Relaxed structures from a DFT study of a single Cu adatom on bare cubic TaN(100), distorted

They can include metastable forms and reference structures, such as a clean host or a free molecule. Learned potentials proposed many of the starting structures, and made any amorphous part.

A clean slab (48 N and 48 Ta atoms), relaxed in r2SCAN+rVV10 with the first 32 atoms held:
96
Lattice="12.4087 0 0 0 12.4087 0 0 0 20.4" pbc="T T F"
N 0 0 2
N 3.102 0 2
N 6.204 0 2
N 9.307 0 2
Ta 1.551 1.551 2
Ta 4.653 1.551 2
Ta 7.755 1.551 2
Ta 10.858 1.551 2
N 0 3.102 2
N 3.102 3.102 2
N 6.204 3.102 2
N 9.307 3.102 2
Ta 1.551 4.653 2
Ta 4.653 4.653 2
Ta 7.755 4.653 2
Ta 10.858 4.653 2
N 0 6.204 2
N 3.102 6.204 2
N 6.204 6.204 2
N 9.307 6.204 2
Ta 1.551 7.755 2
Ta 4.653 7.755 2
Ta 7.755 7.755 2
Ta 10.858 7.755 2
N 0 9.306 2
N 3.102 9.306 2
N 6.204 9.306 2
N 9.307 9.306 2
Ta 1.551 10.858 2
Ta 4.653 10.858 2
Ta 7.755 10.858 2
Ta 10.858 10.858 2
N 4.607 1.354 4.101
N 10.848 1.374 4.141
N 1.596 1.736 4.116
Ta 9.449 3.097 4.116
N 1.597 4.456 4.101
N 7.765 4.476 4.141
N 4.608 4.838 4.116
Ta 9.164 6.199 4.116
N 4.607 7.558 4.101
N 10.848 7.578 4.141
N 1.596 7.94 4.116
Ta 9.449 9.301 4.116
N 1.597 10.66 4.101
N 7.765 10.68 4.141
N 4.608 11.043 4.116
Ta 9.164 12.404 4.116
N 7.766 1.717 4.162
Ta 3.319 3.095 4.156
Ta 6.06 3.097 4.198
Ta 12.318 3.1 4.237
N 10.847 4.819 4.162
Ta 0.144 6.199 4.198
Ta 2.885 6.198 4.156
Ta 6.295 6.202 4.237
N 7.766 7.921 4.162
Ta 3.319 9.3 4.156
Ta 6.06 9.302 4.198
Ta 12.318 9.305 4.237
N 10.847 11.023 4.162
Ta 0.144 12.404 4.198
Ta 2.885 12.402 4.156
Ta 6.295 12.407 4.237
Ta 7.634 1.445 6.247
Ta 4.766 1.492 6.215
Ta 1.44 1.616 6.223
Ta 10.982 1.667 6.237
Ta 10.979 4.547 6.247
Ta 1.438 4.594 6.215
Ta 4.764 4.718 6.223
Ta 7.631 4.769 6.237
Ta 7.634 7.649 6.247
Ta 4.766 7.696 6.215
Ta 1.44 7.82 6.223
Ta 10.982 7.872 6.237
Ta 1.438 10.799 6.215
Ta 10.979 10.752 6.247
Ta 4.764 10.922 6.223
Ta 7.631 10.974 6.237
N 3.065 0.001 6.369
N 9.297 -0.001 6.355
N 3.139 3.103 6.369
N 9.316 3.102 6.355
N 3.065 6.205 6.369
N 9.297 6.204 6.355
N 3.139 9.307 6.369
N 9.316 9.306 6.355
N 12.375 0.002 6.558
N 6.238 3.104 6.558
N 12.375 6.206 6.558
N 6.238 9.309 6.558
N 6.168 0.002 6.88
N 0.036 3.104 6.88
N 6.168 6.206 6.88
N 0.036 9.308 6.88

A clean slab (48 N and 48 Ta atoms), relaxed in rev-vdW-DF2 with the first 32 atoms held:
96
Lattice="12.4087 0 0 0 12.4087 0 0 0 20.4" pbc="T T F"
N 0 0 2
N 3.102 0 2
N 6.204 0 2
N 9.307 0 2
Ta 1.551 1.551 2
Ta 4.653 1.551 2
Ta 7.755 1.551 2
Ta 10.858 1.551 2
N 0 3.102 2
N 3.102 3.102 2
N 6.204 3.102 2
N 9.307 3.102 2
Ta 1.551 4.653 2
Ta 4.653 4.653 2
Ta 7.755 4.653 2
Ta 10.858 4.653 2
N 0 6.204 2
N 3.102 6.204 2
N 6.204 6.204 2
N 9.307 6.204 2
Ta 1.551 7.755 2
Ta 4.653 7.755 2
Ta 7.755 7.755 2
Ta 10.858 7.755 2
N 0 9.306 2
N 3.102 9.306 2
N 6.204 9.306 2
N 9.307 9.306 2
Ta 1.551 10.858 2
Ta 4.653 10.858 2
Ta 7.755 10.858 2
Ta 10.858 10.858 2
Ta 9.165 0 4.149
N 4.633 1.374 4.138
N 1.571 1.728 4.138
Ta 9.448 3.102 4.149
N 1.571 4.476 4.138
N 4.633 4.83 4.138
Ta 9.165 6.204 4.149
N 4.633 7.578 4.138
N 1.571 7.932 4.138
Ta 9.448 9.306 4.149
N 1.571 10.681 4.138
N 4.633 11.035 4.138
Ta 0.126 0 4.233
Ta 2.928 0 4.161
N 10.849 1.385 4.151
N 7.764 1.717 4.151
Ta 3.276 3.102 4.161
Ta 6.079 3.102 4.233
N 7.764 4.487 4.151
N 10.849 4.819 4.151
Ta 0.126 6.204 4.233
Ta 2.928 6.204 4.161
N 10.849 7.589 4.151
N 7.764 7.921 4.151
Ta 3.276 9.306 4.161
Ta 6.079 9.306 4.233
N 7.764 10.691 4.151
N 10.849 11.024 4.151
Ta 6.307 0 4.253
Ta 12.306 3.102 4.253
Ta 6.307 6.204 4.253
Ta 12.306 9.306 4.253
Ta 4.734 1.546 6.257
Ta 7.667 1.481 6.265
Ta 1.471 1.556 6.257
Ta 10.946 1.621 6.265
Ta 1.471 4.648 6.257
Ta 10.946 4.583 6.265
Ta 4.734 4.658 6.257
Ta 7.667 4.723 6.265
Ta 7.667 7.686 6.265
Ta 1.471 7.76 6.257
Ta 4.734 7.751 6.257
Ta 10.946 7.825 6.265
Ta 10.946 10.788 6.265
Ta 1.471 10.853 6.257
Ta 4.734 10.862 6.257
Ta 7.667 10.927 6.265
N 3.078 0 6.424
N 9.31 0 6.407
N 3.127 3.102 6.424
N 9.303 3.102 6.407
N 3.078 6.204 6.424
N 9.31 6.204 6.407
N 3.127 9.306 6.424
N 9.303 9.306 6.407
N 12.378 0 6.628
N 6.235 3.102 6.628
N 12.378 6.204 6.628
N 6.235 9.306 6.628
N 6.165 0 6.751
N 0.039 3.102 6.751
N 6.165 6.204 6.751
N 0.039 9.306 6.751

A clean slab (48 N and 48 Ta atoms), relaxed in RPBE with the first 32 atoms held:
96
Lattice="12.4087 0 0 0 12.4087 0 0 0 20.4" pbc="T T F"
N 0 0 2
N 3.102 0 2
N 6.204 0 2
N 9.307 0 2
Ta 1.551 1.551 2
Ta 4.653 1.551 2
Ta 7.755 1.551 2
Ta 10.858 1.551 2
N 0 3.102 2
N 3.102 3.102 2
N 6.204 3.102 2
N 9.307 3.102 2
Ta 1.551 4.653 2
Ta 4.653 4.653 2
Ta 7.755 4.653 2
Ta 10.858 4.653 2
N 0 6.204 2
N 3.102 6.204 2
N 6.204 6.204 2
N 9.307 6.204 2
Ta 1.551 7.755 2
Ta 4.653 7.755 2
Ta 7.755 7.755 2
Ta 10.858 7.755 2
N 0 9.306 2
N 3.102 9.306 2
N 6.204 9.306 2
N 9.307 9.306 2
Ta 1.551 10.858 2
Ta 4.653 10.858 2
Ta 7.755 10.858 2
Ta 10.858 10.858 2
Ta 2.924 0 4.206
Ta 9.181 0 4.172
N 4.624 1.381 4.154
N 10.85 1.394 4.184
N 1.581 1.721 4.154
N 7.764 1.708 4.184
Ta 3.28 3.102 4.206
Ta 9.432 3.102 4.172
N 1.581 4.483 4.154
N 7.764 4.496 4.184
N 4.624 4.824 4.154
N 10.85 4.811 4.184
Ta 2.924 6.204 4.206
Ta 9.181 6.204 4.172
N 4.624 7.585 4.154
N 10.85 7.598 4.184
N 1.581 7.926 4.154
N 7.764 7.913 4.184
Ta 3.28 9.306 4.206
Ta 9.432 9.306 4.172
N 1.581 10.687 4.154
N 7.764 10.7 4.184
N 4.624 11.028 4.154
N 10.85 11.015 4.184
Ta 0.123 0 4.253
Ta 6.288 0 4.271
Ta 6.082 3.102 4.253
Ta 12.325 3.102 4.271
Ta 0.123 6.204 4.253
Ta 6.288 6.204 4.271
Ta 6.082 9.306 4.253
Ta 12.325 9.306 4.271
Ta 4.75 1.493 6.312
Ta 7.644 1.456 6.324
Ta 1.454 1.609 6.312
Ta 10.969 1.646 6.324
Ta 1.454 4.595 6.312
Ta 10.969 4.558 6.324
Ta 4.75 4.712 6.312
Ta 7.644 4.749 6.324
Ta 4.75 7.697 6.312
Ta 7.644 7.66 6.324
Ta 1.454 7.814 6.312
Ta 10.969 7.851 6.324
Ta 1.454 10.799 6.312
Ta 10.969 10.762 6.324
Ta 4.75 10.916 6.312
Ta 7.644 10.953 6.324
N 3.064 0 6.485
N 9.312 0 6.453
N 3.141 3.102 6.485
N 9.301 3.102 6.453
N 3.064 6.204 6.485
N 9.312 6.204 6.453
N 3.141 9.306 6.485
N 9.301 9.306 6.453
N 12.387 0 6.675
N 6.226 3.102 6.675
N 12.387 6.204 6.675
N 6.226 9.306 6.675
N 6.179 0 6.985
N 0.026 3.102 6.985
N 6.179 6.204 6.985
N 0.026 9.306 6.985
